Relaxed point defects in AgInSTe (Cc)

Each is one defect in a periodic cell, named by the atoms that it adds and removes. Nearby atoms may have rearranged, and its site needn't be the most stable one. Unless it was free, the lattice is the bulk crystal's, which may come from another functional.

S in place of one Ag atom (Ag11In12S13Te12, charge +1), loosely relaxed in r2SCAN:
48
Lattice="-4.2973 8.7785 -5.9752 -8.8302 4.3892 6.1483 8.7517 8.7785 -0.1155" pbc="T T T"
S 2.134 16.354 -4.564
S -2.127 11.932 -4.46
Ag 2.296 9.554 -3.264
Ag -2.433 14.034 -3.051
In 2.375 14.342 -3.068
In -1.999 9.892 -3.005
Ag -2.192 5.181 -2.866
Ag -6.618 9.593 -2.877
Te -0.06 14.479 -1.651
S -0.03 18.725 -1.618
S -4.355 5.538 -1.49
Te 4.425 9.949 -1.542
S 0.317 10.173 -1.531
Te -4.261 9.859 -1.374
S -4.372 14.313 -1.438
Te -4.372 18.683 -1.401
Te 0.087 5.536 -1.319
Te -8.761 14.28 -1.323
In 4.531 7.527 -0.219
In 0.136 3.108 -0.012
In 0.105 12.246 0.038
Ag 4.247 12.351 -0.021
Ag -0.227 16.788 0.001
In -4.207 7.48 0.108
S -0.036 8.845 0.064
In -8.659 11.902 0.088
Ag -4.543 12.278 0.086
In -4.212 16.316 0.072
Ag -8.981 16.706 0.121
Ag -4.6 21.045 0.149
Te 1.949 7.749 1.246
S 2.163 12.069 1.432
Te -6.617 7.564 1.538
S -6.617 11.842 1.541
Te -2.182 3.158 1.575
S -2.243 7.461 1.613
Te -2.191 11.979 1.573
Te -6.595 16.402 1.561
S -2.197 16.359 1.565
Te -10.949 11.923 1.706
Ag -2.387 9.52 3.045
In 2.19 10.077 2.959
Ag -6.786 5.274 3.141
In -2.147 5.49 3.101
In -6.567 9.859 3.109
In -2.068 14.342 3.051
S -4.462 9.893 4.51
S -8.816 5.475 4.663

S in place of one In atom (Ag12In11S13Te12, charge +1), loosely relaxed in r2SCAN:
48
Lattice="-4.2973 8.7785 -5.9752 -8.8302 4.3892 6.1483 8.7517 8.7785 -0.1155" pbc="T T T"
S -2.114 11.995 -4.514
Te 2.301 12.013 -4.489
S 2.263 16.523 -4.485
Ag -2.305 14.143 -3.108
Ag -2.33 5.263 -2.987
Ag 2.083 9.625 -3.002
In -2.022 9.992 -3.003
In 2.351 14.419 -3.035
Ag -6.691 9.728 -2.827
S -4.363 5.544 -1.46
Te 0.02 5.514 -1.509
S 0.008 9.987 -1.519
Te 0.001 14.345 -1.511
S -4.314 14.364 -1.523
Te 4.349 9.713 -1.356
Te -4.319 9.917 -1.409
S -8.763 9.951 -1.37
In 0.16 3.164 -0.01
S 4.677 7.446 -0.016
Ag -0.205 7.918 -0.049
In 0.08 11.994 0
Ag 4.186 12.318 -0.041
Ag -4.573 12.355 0.02
Ag -0.244 16.692 0.049
In -4.208 7.555 0.063
In -8.65 12.005 0.094
In -4.223 16.332 0.053
Ag -8.881 16.709 0.111
Ag -4.592 21.024 0.065
Te 2.327 7.663 1.277
S 2.135 12.001 1.45
Te -2.188 3.245 1.525
S -2.172 7.621 1.542
Te -6.574 7.615 1.559
S -6.608 12.015 1.555
Te -2.253 12.007 1.558
S -2.252 16.334 1.605
Te -10.973 12.025 1.654
In 2.324 9.995 2.943
In -2.083 5.591 3.032
In -6.524 9.981 3.024
Ag -6.818 5.263 3.086
Ag -2.484 9.63 3.095
In -2.134 14.312 3.105
Te -0.023 9.869 4.468
S -4.533 9.956 4.543
S -8.833 5.533 4.647
Te -4.43 5.559 4.558

Te in place of one Ag atom (Ag11In12S12Te13, charge +3), loosely relaxed in r2SCAN:
48
Lattice="-4.2973 8.7785 -5.9752 -8.8302 4.3892 6.1483 8.7517 8.7785 -0.1155" pbc="T T T"
S -2.099 11.974 -4.482
S 2.202 16.401 -4.544
Ag 2.184 9.641 -3.181
In 2.37 14.357 -3.083
Ag -2.362 5.264 -2.981
In -2.036 9.922 -3.037
Ag -6.642 9.645 -2.89
Ag -2.321 13.922 -2.905
S 0.157 10.074 -1.659
S -0.006 18.706 -1.586
Te 0.067 5.507 -1.538
S -4.379 5.568 -1.463
Te 4.396 9.956 -1.547
Te 0.031 14.414 -1.525
Te -4.298 9.938 -1.401
Te -8.775 14.283 -1.351
S -4.312 14.377 -1.416
In 4.634 7.565 -0.204
Ag 4.185 12.349 -0.064
In -4.337 7.56 0.028
Te -0.195 7.939 -0.023
In 0.108 12.082 0.003
Ag -0.189 16.771 0.031
In -8.664 11.912 0.086
Ag -4.526 12.345 0.065
In -4.207 16.386 0.102
Ag -8.941 16.674 0.101
Ag -4.622 21.165 0.055
In 0.113 3.088 0.159
S 2.157 11.997 1.426
Te 2.18 7.538 1.507
S -6.594 11.989 1.511
Te -2.255 3.223 1.568
S -2.325 7.469 1.647
Te -6.622 7.612 1.648
Te -11 11.979 1.634
Te -2.197 12.012 1.555
Te -6.584 16.429 1.558
S -2.181 16.402 1.583
Ag -2.359 9.613 3.009
In -6.317 10.029 2.985
In 2.208 10.092 3.034
Ag -6.792 5.194 3.109
In -2.093 14.372 3.056
In -2.094 5.446 3.22
S -4.401 9.905 4.549
S -8.799 5.632 4.627
Te -0.085 9.951 4.565

Te in place of one Ag atom (Ag11In12S12Te13, charge +1), loosely relaxed in r2SCAN:
48
Lattice="-4.2973 8.7785 -5.9752 -8.8302 4.3892 6.1483 8.7517 8.7785 -0.1155" pbc="T T T"
S -2.147 11.94 -4.518
S 2.134 16.368 -4.539
Ag 2.287 9.565 -3.271
In 2.369 14.336 -3.061
In -1.954 9.938 -3.044
Ag -2.36 13.978 -3.041
Ag -2.189 5.204 -2.891
Ag -6.584 9.617 -2.867
S 0.253 10.315 -1.75
Te -0.027 14.48 -1.605
S 0.008 18.736 -1.608
S -4.339 5.534 -1.498
Te 4.417 9.951 -1.545
Te 0.093 5.443 -1.361
Te -4.216 9.869 -1.385
S -4.323 14.304 -1.442
Te -4.337 18.694 -1.395
Te -8.732 14.267 -1.342
In 4.523 7.545 -0.186
In 0.141 3.042 -0.054
In 0.103 12.196 0.012
Ag 4.232 12.351 -0.032
Ag -0.22 16.799 0.005
In -4.249 7.482 0.073
In -8.662 11.905 0.101
Ag -4.579 12.284 0.071
In -4.197 16.322 0.058
Ag -8.969 16.677 0.114
Te -0.336 8.718 0.186
Ag -4.613 21.034 0.171
Te 2.013 7.662 1.376
S 2.163 12.026 1.419
Te -2.177 3.158 1.545
S -6.614 11.848 1.544
Te -2.22 12.04 1.55
Te -6.571 16.416 1.533
Te -6.615 7.565 1.553
S -2.195 16.375 1.558
S -2.357 7.526 1.747
Te -10.952 11.946 1.704
In 2.227 10.057 2.975
Ag -6.758 5.241 3.115
In -2.086 5.436 3.125
Ag -2.398 9.7 3.121
In -6.543 9.867 3.104
In -2.073 14.368 3.053
S -0.053 14.196 4.516
S -4.481 9.906 4.553

Te in place of one In atom (Ag12In11S12Te13, charge +1), relaxed in r2SCAN:
48
Lattice="-4.2973 8.7785 -5.9752 -8.8302 4.3892 6.1483 8.7517 8.7785 -0.1155" pbc="T T T"
Te -2.137 7.641 -4.477
S -2.117 11.993 -4.512
Te 2.271 12.047 -4.504
S 2.443 16.553 -4.277
Ag 2.037 9.626 -3.054
Ag -2.358 14.081 -3.065
Ag -2.321 5.264 -2.982
In -2.02 9.995 -2.989
In 2.411 14.39 -2.958
Ag -6.67 9.814 -2.716
Te 0.026 5.511 -1.514
Te 4.36 9.832 -1.478
S 0.02 9.99 -1.526
Te -0.005 14.315 -1.547
S -4.346 14.374 -1.49
S -4.311 5.518 -1.41
S -8.791 9.973 -1.366
Te -4.269 9.948 -1.343
Ag -0.209 7.929 -0.076
In 0.16 3.171 -0.009
Te 4.778 7.341 -0.032
In 0.091 11.993 -0.005
Ag 4.202 12.295 0
Ag -0.276 16.677 -0.028
In -4.204 7.554 0.068
In -8.666 12.022 0.095
Ag -4.571 12.387 0.064
In -4.246 16.355 0.058
Ag -8.908 16.708 0.11
Ag -4.579 21.053 0.077
Te 2.225 7.664 1.375
Te -2.17 3.231 1.547
Te -6.62 7.557 1.479
S -2.16 7.583 1.519
S -6.625 12.003 1.544
S 2.134 12.005 1.456
Te -2.234 12.031 1.559
S -2.246 16.375 1.567
In -6.61 9.913 2.924
In -2.092 5.584 3.037
Ag -2.44 9.62 3.015
In 2.284 10.027 2.973
Ag -6.821 5.266 3.092
In -2.091 14.362 3.055
S -4.578 9.796 4.354
Te -0.064 9.905 4.495
S -8.831 5.539 4.65
Te -4.441 5.565 4.553

Ag in place of one S atom (Ag13In12S11Te12, charge +1), relaxed in r2SCAN:
48
Lattice="-4.2973 8.7785 -5.9752 -8.8302 4.3892 6.1483 8.7517 8.7785 -0.1155" pbc="T T T"
S -2.145 11.989 -4.511
Te 2.282 12.029 -4.468
Ag 2.796 16.764 -4.545
Te -2.163 7.568 -4.405
In 2.333 14.474 -3.093
Ag 1.988 9.597 -3.033
In -2.019 9.996 -3.009
Ag -2.379 14.054 -3.005
Ag -2.365 5.14 -2.904
Ag -6.781 10.046 -2.668
Te 4.358 9.841 -1.566
S -4.403 5.543 -1.45
Te 0.009 5.56 -1.492
Te -4.361 9.83 -1.462
S -0.025 9.929 -1.503
S -4.398 14.32 -1.459
Te -0.002 14.294 -1.537
S -0.103 18.688 -1.456
Te -8.764 14.281 -1.342
Ag -4.005 21.11 -0.403
Ag 4.113 12.242 -0.155
In 0.138 3.214 -0.008
Ag -0.174 7.909 0.048
In 0.133 11.963 -0.019
Ag -4.582 12.259 0.038
Ag -0.174 16.599 0.021
In -4.264 7.5 0.106
In 4.735 7.557 0.058
In -4.273 16.334 0.057
In -8.667 11.931 0.15
Ag -8.877 16.674 0.16
Te -2.266 3.26 1.45
Te 2.257 7.613 1.431
S -2.221 7.566 1.547
Te -2.217 11.983 1.513
S 2.15 11.981 1.472
S -2.238 16.373 1.511
Te -6.583 7.646 1.64
S -6.612 11.969 1.586
In 2.237 9.939 2.933
Ag -2.553 9.61 3.022
In -2.195 14.35 2.981
Ag -6.79 5.235 3.099
In -2.141 5.565 3.076
In -6.456 10 3.152
S -8.88 5.665 4.54
Te -0.127 9.858 4.451
S -4.445 9.957 4.652

Ag in place of one S atom (Ag13In12S11Te12, charge -1), loosely relaxed in r2SCAN:
48
Lattice="-4.2973 8.7785 -5.9752 -8.8302 4.3892 6.1483 8.7517 8.7785 -0.1155" pbc="T T T"
Ag 2.527 14.658 -5.407
S -2.087 11.997 -4.555
Te -2.285 7.654 -4.476
Te 2.389 12.179 -4.277
Ag -2.369 14.119 -3.073
Ag 1.944 9.526 -3.014
In -2.021 10.029 -2.995
Ag -2.508 5.231 -2.944
In 2.325 15.684 -2.777
Ag -6.629 9.69 -2.61
Te 0.026 14.179 -1.656
Te 4.323 10 -1.642
Te -0.088 5.488 -1.525
S -0.03 9.93 -1.474
S -4.369 14.256 -1.481
S -4.456 5.625 -1.379
S -8.829 9.948 -1.344
Te -4.217 9.952 -1.266
Te -8.74 14.392 -1.312
In 4.998 7.625 -0.246
Ag -4.552 21.022 -0.238
Ag 4.147 12.33 -0.062
Ag -0.283 16.486 -0.147
In 0.138 3.171 0.021
Ag -0.006 7.843 0.024
In 0.106 12.003 0.007
In -8.781 11.986 0.107
In -4.331 16.208 0.117
In -4.119 7.514 0.157
Ag -4.565 12.355 0.196
Ag -8.643 16.894 0.203
Te 2.464 7.629 1.322
Te -6.622 7.598 1.462
S -6.724 11.964 1.546
S 2.133 11.991 1.51
S -2.233 16.417 1.497
Te -2.229 3.097 1.565
S -2.086 7.485 1.584
Te -2.187 12.009 1.642
In 2.308 9.896 2.879
In -6.62 9.902 3.012
In -2.16 14.436 3.017
Ag -6.738 5.304 3.087
In -2.134 5.46 3.082
Ag -2.535 9.517 3.057
Te -0.057 9.738 4.436
S -4.612 9.954 4.417
S -8.849 5.608 4.578

Ag in place of one Te atom (Ag13In12S12Te11, charge +1), relaxed in r2SCAN:
48
Lattice="-4.2973 8.7785 -5.9752 -8.8302 4.3892 6.1483 8.7517 8.7785 -0.1155" pbc="T T T"
S 2.213 16.227 -4.618
S -2.275 12.033 -4.363
In 2.397 13.948 -3.433
Ag -2.275 5.193 -3.036
Ag 2.007 9.376 -2.967
Ag -6.668 9.512 -3.026
In -1.999 9.929 -2.97
Ag -2.302 14.125 -2.833
S 4.342 14.216 -1.772
S 0.071 10.031 -1.553
Te 4.387 9.976 -1.629
Te 0.194 14.27 -1.633
Te 0.058 5.532 -1.53
Te -4.351 9.831 -1.472
S -8.687 9.97 -1.438
S -4.372 14.379 -1.379
Te -4.36 18.682 -1.42
Te -8.467 14.527 -1.017
In -4.281 7.41 -0.077
In 4.497 7.619 -0.105
Ag -0.164 7.956 -0.056
Ag 4.136 12.346 -0.067
Ag -0.153 16.677 -0.064
In 0.04 3.211 0.021
Ag 3.676 3.922 -0.034
In 0.213 12.037 0.029
Ag -4.458 12.239 -0.031
Ag -4.585 21.093 0.047
In -8.592 11.93 0.128
In -4.325 16.387 0.182
Ag -6.934 16.079 1.116
S -2.239 7.513 1.424
Te 2.168 7.641 1.467
S -6.511 11.921 1.541
Te -2.15 11.977 1.531
S -2.184 16.311 1.473
Te -2.282 3.234 1.592
Te -6.559 7.535 1.578
Te -10.942 12.005 1.629
S 2.2 12.063 1.595
Ag -2.318 9.529 2.955
In 2.289 9.974 3
In -2.056 14.33 3.033
In -2.059 5.609 3.058
In -6.443 9.903 3.056
Ag -6.598 5.342 3.319
S -4.37 9.972 4.521
S -8.796 5.592 4.661

Ag in place of one Te atom (Ag13In12S12Te11, charge +3), loosely relaxed in r2SCAN:
48
Lattice="-4.2973 8.7785 -5.9752 -8.8302 4.3892 6.1483 8.7517 8.7785 -0.1155" pbc="T T T"
S 2.244 16.38 -4.774
Te -2.112 7.655 -4.456
S -2.211 12.016 -4.467
Ag -2.42 14.108 -3.12
Ag -6.705 9.504 -2.963
In -2.031 10.01 -2.979
Ag -2.385 5.399 -2.868
Ag 1.902 9.22 -2.899
In 2.238 15.16 -2.67
Te 4.286 9.998 -1.682
S 0.032 10.104 -1.57
S 0.005 18.665 -1.553
Te -4.384 9.866 -1.469
Te -0.105 14.319 -1.532
S -4.458 5.646 -1.431
Te -0.004 5.563 -1.441
S -4.366 14.316 -1.358
Te -8.622 14.371 -1.274
In -3.42 16.365 -0.356
In 4.388 7.664 -0.119
Ag -0.165 8.05 -0.122
Ag 4.213 12.326 -0.114
In 0.054 3.203 0.03
Ag -0.305 16.673 0.029
Ag -4.433 21.118 0.021
In -8.688 11.853 0.092
In 0.24 12.019 0.054
Ag -4.365 12.097 0.142
In -4.195 7.613 0.157
Ag -6.325 14.2 0.361
S -2.123 7.636 1.521
Te 2.105 7.711 1.469
S -6.609 11.849 1.548
S 2.25 12.111 1.519
Te -2.266 3.198 1.581
Te -6.601 7.629 1.586
Te -2.076 11.974 1.62
S -2.202 16.456 1.737
In 2.282 10.068 2.936
In -2.084 5.603 2.952
Ag -6.833 5.344 3.14
Ag -2.415 9.586 3.095
In -2.099 14.327 3.096
In -6.5 9.882 3.194
Te -0.037 9.925 4.536
S -4.418 9.974 4.597
S -8.828 5.597 4.668
Ag -5.02 7.985 5.934

Ag in place of one Te atom (Ag13In12S12Te11, charge -1), loosely relaxed in r2SCAN:
48
Lattice="-4.2973 8.7785 -5.9752 -8.8302 4.3892 6.1483 8.7517 8.7785 -0.1155" pbc="T T T"
Ag -0.349 12.921 -5.738
S 2.17 16.346 -4.581
S -2.241 11.917 -4.496
In 1.993 13.92 -3.529
Ag -2.046 14.067 -3.137
Ag -6.632 9.626 -2.992
In -2.016 9.932 -2.958
Ag -2.411 5.185 -2.945
Ag 2.032 9.438 -2.944
S 4.163 14.277 -1.813
S -4.16 14.218 -1.714
Te 4.418 10.082 -1.65
Te 0.036 5.548 -1.524
S 0.055 10.074 -1.53
Te -4.333 9.867 -1.408
S -8.688 10.07 -1.431
Te 0.08 14.434 -1.433
Te -4.29 18.472 -1.246
Te -8.437 14.597 -1.033
In -4.29 7.386 -0.088
In 4.52 7.761 -0.111
Ag 4.033 12.463 -0.068
In 0.019 3.203 0.014
Ag -0.197 7.975 -0.027
In 0.154 12.105 0.047
Ag -4.452 12.37 -0.023
Ag -0.143 16.858 0.018
Ag -4.624 20.958 0.033
In -8.597 12.023 0.134
In -4.365 15.892 0.32
Ag -6.887 15.989 1.148
Te 2.184 7.741 1.44
Te -2.345 3.274 1.526
S -2.265 7.548 1.456
S -2.106 16.353 1.548
Te -6.532 7.599 1.621
S -6.51 11.969 1.55
Te -2.182 11.99 1.598
S 2.146 12.1 1.621
Te -10.938 11.994 1.659
In -1.988 14.388 3.038
In -1.997 5.599 3.054
Ag -2.2 9.559 3.063
In -6.423 9.961 3.093
In 2.211 10.029 3.084
Ag -6.558 5.399 3.362
S -4.375 10.087 4.545
S -8.778 5.538 4.714

Ag in place of one Te atom (Ag13In12S12Te11, charge +2, atomic moments summing to 0.7 μB), relaxed in r2SCAN:
48
Lattice="-4.2973 8.7785 -5.9752 -8.8302 4.3892 6.1483 8.7517 8.7785 -0.1155" pbc="T T T"
S 2.243 16.374 -4.842
Te -2.134 7.663 -4.458
S -2.243 12.046 -4.452
Ag -2.484 14.147 -3.077
Ag -6.677 9.541 -2.994
In -2.044 10.021 -2.984
Ag -2.416 5.375 -2.887
Ag 1.868 9.19 -2.899
In 2.238 15.477 -2.494
Te 4.257 10.017 -1.74
S 0.01 10.103 -1.568
S 0 18.694 -1.583
Te -0.011 5.56 -1.462
Te -0.158 14.334 -1.521
S -4.431 5.632 -1.411
Te -4.376 9.863 -1.443
S -4.485 14.26 -1.366
Te -8.666 14.389 -1.261
Te -4.274 18.59 -1.324
In -3.057 16.187 -0.575
In 4.426 7.696 -0.163
Ag -0.142 8.041 -0.131
Ag 4.138 12.32 -0.13
In 0.039 3.206 0.019
Ag -4.454 21.092 -0.015
In -4.117 7.577 0.143
In -8.713 11.855 0.084
In 0.164 12.043 0.06
Ag -4.34 12.134 0.131
Ag -0.193 16.715 0.067
Ag -6.374 14.201 0.413
Te 2.138 7.721 1.438
Te -2.305 3.185 1.531
S -2.086 7.618 1.55
S -6.63 11.823 1.54
S 2.197 12.101 1.515
Te -6.531 7.606 1.583
Te -2.111 11.939 1.694
S -2.173 16.458 1.737
In 2.222 10.067 2.948
In -2.134 5.565 2.957
Ag -6.847 5.325 3.148
In -2.1 14.359 3.073
Ag -2.316 9.539 3.191
In -6.489 9.868 3.193
S -4.408 9.973 4.583
S -8.834 5.601 4.666
Ag -5.057 8.026 5.947

Ag in place of one In atom (Ag13In11S12Te12, charge -2), loosely relaxed in r2SCAN:
48
Lattice="-4.2973 8.7785 -5.9752 -8.8302 4.3892 6.1483 8.7517 8.7785 -0.1155" pbc="T T T"
Te 2.227 12.054 -4.551
S -2.148 11.997 -4.494
S 2.291 16.405 -4.493
In 2.412 14.44 -3.076
Ag -2.333 5.257 -2.992
Ag 2.143 9.683 -3.028
In -2.007 9.99 -2.983
Ag -2.36 14.113 -3.039
Ag -6.714 9.625 -2.902
Te 0.037 14.276 -1.553
Te 0.034 5.531 -1.514
Te 4.418 9.859 -1.476
S 0.026 9.967 -1.532
S -4.342 5.555 -1.427
Te -4.327 9.939 -1.414
S -8.77 9.962 -1.409
Te -8.72 14.292 -1.377
S -4.374 14.36 -1.437
Ag 4.592 7.463 -0.05
Ag 4.171 12.243 -0.107
Ag -0.217 16.665 -0.065
In 0.125 3.189 -0.008
Ag -0.136 7.945 0.035
In 0.149 11.975 0.001
In -4.254 7.566 0.058
In -8.602 11.94 0.116
Ag -4.543 12.332 0.102
In -4.274 16.389 0.063
Ag -8.969 16.731 0.077
Ag -4.606 21.129 0.093
Te 2.214 7.638 1.424
S -2.212 7.572 1.504
S 2.158 11.979 1.499
S -2.223 16.392 1.505
Te -2.205 3.245 1.555
Te -6.614 7.617 1.55
Te -10.947 12.04 1.647
S -6.597 11.978 1.606
Te -2.168 12.051 1.571
In 2.231 9.892 2.949
In -2.091 5.59 3.044
Ag -2.436 9.611 3.028
Ag -6.786 5.26 3.101
In -6.417 9.942 3.112
In -2.199 14.418 3.103
S -4.44 9.901 4.507
Te -0.077 9.958 4.544
S -8.83 5.588 4.617

Ag in place of one In atom (Ag13In11S12Te12, charge -1, atomic moments summing to 0.7 μB), loosely relaxed in r2SCAN:
48
Lattice="-4.2973 8.7785 -5.9752 -8.8302 4.3892 6.1483 8.7517 8.7785 -0.1155" pbc="T T T"
Te 2.221 12.057 -4.557
S -2.15 12.002 -4.493
S 2.29 16.396 -4.485
In 2.408 14.424 -3.058
Ag -2.318 5.262 -2.981
Ag 2.136 9.697 -3.025
In -2.004 9.983 -2.996
Ag -2.349 14.118 -3.027
Ag -6.69 9.623 -2.892
Te 0.049 5.535 -1.508
Te 4.412 9.851 -1.477
S 0.024 9.955 -1.527
Te 0.034 14.295 -1.535
S -4.382 14.354 -1.453
S -4.338 5.546 -1.423
Te -4.328 9.937 -1.418
S -8.764 9.958 -1.423
Ag 4.168 12.245 -0.093
In 0.128 3.175 -0.018
Ag 4.604 7.481 -0.042
Ag -0.131 7.931 0.032
In 0.131 11.973 -0.004
Ag -0.216 16.683 -0.047
In -4.262 7.566 0.063
In -8.609 11.94 0.111
Ag -4.553 12.332 0.091
In -4.27 16.38 0.056
Ag -8.976 16.747 0.072
Ag -4.612 21.115 0.097
Te 2.221 7.636 1.42
Te -2.216 3.226 1.543
S -2.208 7.578 1.499
S 2.151 11.983 1.486
S -2.228 16.392 1.517
Te -6.616 7.63 1.57
Te -10.955 12.027 1.643
S -6.599 11.999 1.607
Te -2.191 12.032 1.56
In 2.229 9.903 2.946
In -2.106 5.59 3.036
Ag -2.422 9.596 3.031
Ag -6.781 5.259 3.101
In -6.407 9.968 3.113
In -2.187 14.4 3.079
S -4.411 9.929 4.515
Te -0.073 9.956 4.543
Te -4.431 5.527 4.598
S -8.837 5.57 4.611

In in place of one S atom (Ag12In13S11Te12, charge +1), loosely relaxed in r2SCAN:
48
Lattice="-4.2973 8.7785 -5.9752 -8.8302 4.3892 6.1483 8.7517 8.7785 -0.1155" pbc="T T T"
In 2.685 16.576 -4.55
S -2.155 11.995 -4.501
Te 2.186 12.171 -4.536
Te -2.205 7.577 -4.411
Ag 1.833 9.694 -3.225
In -2.019 10.006 -2.995
Ag -2.314 14.1 -3.008
Ag -2.37 5.157 -2.917
In 2.643 14.382 -2.787
Ag -6.674 9.982 -2.584
Te 4.222 10.023 -1.814
Te 0.083 14.232 -1.554
Te 0.01 5.572 -1.509
S -0.029 9.909 -1.495
S -4.353 14.327 -1.458
S -0.083 18.668 -1.493
Te -4.285 9.823 -1.345
Te -8.762 14.311 -1.335
S -4.172 5.364 -1.139
Ag -4.089 21.17 -0.366
In 4.674 7.752 -0.292
Ag -0.219 16.546 -0.055
In 0.139 3.228 -0.02
In 0.088 11.944 0.001
Ag -0.143 7.892 0.068
In -8.713 11.924 0.099
Ag 4.087 12.038 0.072
Ag -4.576 12.294 0.063
In -4.331 16.326 0.083
Ag -8.973 16.766 0.087
In -4.193 7.461 0.193
Te 2.33 7.611 1.373
Te -2.202 3.19 1.527
S -6.669 11.99 1.529
S 2.072 11.965 1.545
S -2.248 16.416 1.469
Te -6.612 7.635 1.576
S -2.152 7.551 1.622
Te -2.238 11.987 1.554
In 2.22 9.888 2.93
In -2.205 14.403 2.944
Ag -6.774 5.274 3.097
In -2.116 5.53 3.107
Ag -2.506 9.595 3.055
In -6.506 9.994 3.063
S -8.888 5.701 4.503
Te -0.115 9.875 4.499
S -4.5 9.992 4.533

In in place of one S atom (Ag12In13S11Te12, charge +3), loosely relaxed in r2SCAN:
48
Lattice="-4.2973 8.7785 -5.9752 -8.8302 4.3892 6.1483 8.7517 8.7785 -0.1155" pbc="T T T"
S -2.158 11.96 -4.501
In 2.953 16.99 -4.456
Te -2.157 7.551 -4.377
Ag 1.966 9.663 -3.153
Ag -2.201 5.097 -2.966
In -1.978 9.984 -2.996
Ag -2.382 13.976 -2.994
Ag -6.756 10.195 -2.598
In 2.423 13.766 -2.539
Te 4.338 10.023 -1.685
Te 0.059 5.599 -1.468
S 0.021 9.918 -1.517
S -4.377 14.317 -1.472
Te -0.035 14.268 -1.458
S -0.104 18.716 -1.467
S -4.19 5.58 -1.42
Te -4.329 9.832 -1.441
Te -8.776 14.3 -1.349
Ag -3.97 21.132 -0.393
In 4.281 7.667 -0.306
Ag 4.085 12.336 -0.087
In 0.154 3.234 -0.032
In 0.045 11.893 0.035
Ag -4.637 12.302 0.02
In -4.207 16.322 0.039
Ag -0.149 16.667 -0.006
Ag -0.137 7.956 0.078
In -8.674 11.954 0.145
Ag -9.037 16.715 0.069
In -4.238 7.541 0.193
Te -2.257 3.273 1.432
Te 2.243 7.59 1.534
Te -2.309 11.928 1.514
S 2.105 11.994 1.456
S -2.189 16.341 1.484
Te -6.618 16.432 1.498
S -2.17 7.547 1.56
Te -6.606 7.585 1.631
S -6.629 11.973 1.572
In 2.223 9.995 2.945
In -2.139 14.306 2.924
Ag -2.499 9.573 3.017
Ag -6.822 5.214 3.13
In -2.142 5.558 3.098
In -6.494 9.964 3.067
Te -0.124 9.87 4.478
S -8.896 5.643 4.561
S -4.459 9.953 4.556

In in place of one S atom (Ag12In13S11Te12, charge -1), relaxed in r2SCAN:
48
Lattice="-4.2973 8.7785 -5.9752 -8.8302 4.3892 6.1483 8.7517 8.7785 -0.1155" pbc="T T T"
In 2.936 16.983 -4.591
S -2.194 11.985 -4.495
Te 2.191 12.088 -4.419
Ag 2.026 9.638 -3.08
Ag -2.373 14.13 -3.057
In -2.028 9.977 -3.014
In 2.426 14.644 -3.012
Ag -2.437 5.168 -2.89
Ag -6.592 10.121 -2.496
Te -0.02 14.209 -1.556
Te -0.03 5.562 -1.513
Te 4.322 9.733 -1.548
S -0.017 9.927 -1.539
S -4.392 14.389 -1.462
S -0.063 18.66 -1.508
Te -8.758 14.273 -1.352
S -4.344 5.38 -1.266
Te -4.19 9.91 -1.241
Ag -3.983 21.271 -0.429
Ag 4.074 12.039 -0.068
Ag -0.34 16.544 -0.069
In 0.105 3.215 -0.017
In 4.875 7.251 -0.016
Ag -0.208 7.938 0.029
In 0.069 11.939 -0.012
In -4.242 7.431 0.092
In -8.607 11.904 0.102
Ag -4.539 12.426 0.122
In -4.4 16.357 0.127
Ag -8.925 16.668 0.187
Te 2.229 7.618 1.338
Te -2.241 3.277 1.526
Te -6.667 7.601 1.474
S 2.083 11.912 1.497
S -2.318 16.39 1.515
S -2.224 7.585 1.563
S -6.599 11.962 1.57
Te -2.214 12.021 1.607
Te -10.914 11.955 1.694
In 2.203 9.852 2.935
Ag -6.697 5.242 2.995
In -6.556 9.907 3.038
In -2.13 5.596 3.069
Ag -2.49 9.622 3.059
In -2.256 14.406 3.06
S -8.803 5.801 4.391
S -4.574 9.766 4.467
Te -0.121 9.924 4.543

In in place of one S atom (Ag12In13S11Te12, charge -3), relaxed in r2SCAN:
48
Lattice="-4.2973 8.7785 -5.9752 -8.8302 4.3892 6.1483 8.7517 8.7785 -0.1155" pbc="T T T"
Te 2.203 11.874 -4.461
S -2.181 11.99 -4.506
In 2.759 16.955 -4.443
In 2.72 14.461 -3.215
Ag -2.451 5.239 -2.958
Ag 2.017 9.507 -2.972
In -2.111 9.981 -3.001
Ag -2.258 14.141 -3.047
Ag -6.777 9.98 -2.536
Te 0.17 14.264 -1.684
Te -0.031 5.538 -1.569
S -0.066 9.97 -1.562
Te 4.358 9.751 -1.501
S -4.338 14.431 -1.519
Te -8.728 14.232 -1.39
S -0.159 18.714 -1.421
Te -4.284 9.971 -1.251
S -4.266 5.335 -1.189
Ag -0.257 7.945 -0.053
In 0.096 12.028 -0.07
Ag -0.318 16.519 -0.117
In 0.089 3.234 0.004
In -4.257 7.478 0.037
In 4.838 7.24 0.085
Ag 4.148 12.003 0.073
Ag -4.519 12.503 0.085
In -4.379 16.369 0.09
Ag -8.915 16.607 0.127
In -8.584 11.91 0.237
Te 2.142 7.577 1.248
Te -6.661 7.557 1.469
S -2.245 7.718 1.514
S 2.06 11.875 1.508
S -2.3 16.404 1.492
Te -2.169 3.328 1.642
S -6.469 11.92 1.627
Te -11.02 12.015 1.648
Te -2.197 12.083 1.573
In 2.188 9.78 2.937
Ag -6.719 5.192 3.02
In -2.108 5.725 3.027
In -6.51 9.858 3.041
Ag -2.464 9.716 3.085
In -2.252 14.438 3.068
S -8.811 5.805 4.416
S -4.55 9.77 4.494
Te -0.119 9.964 4.569
Ag 0.033 12.525 5.676
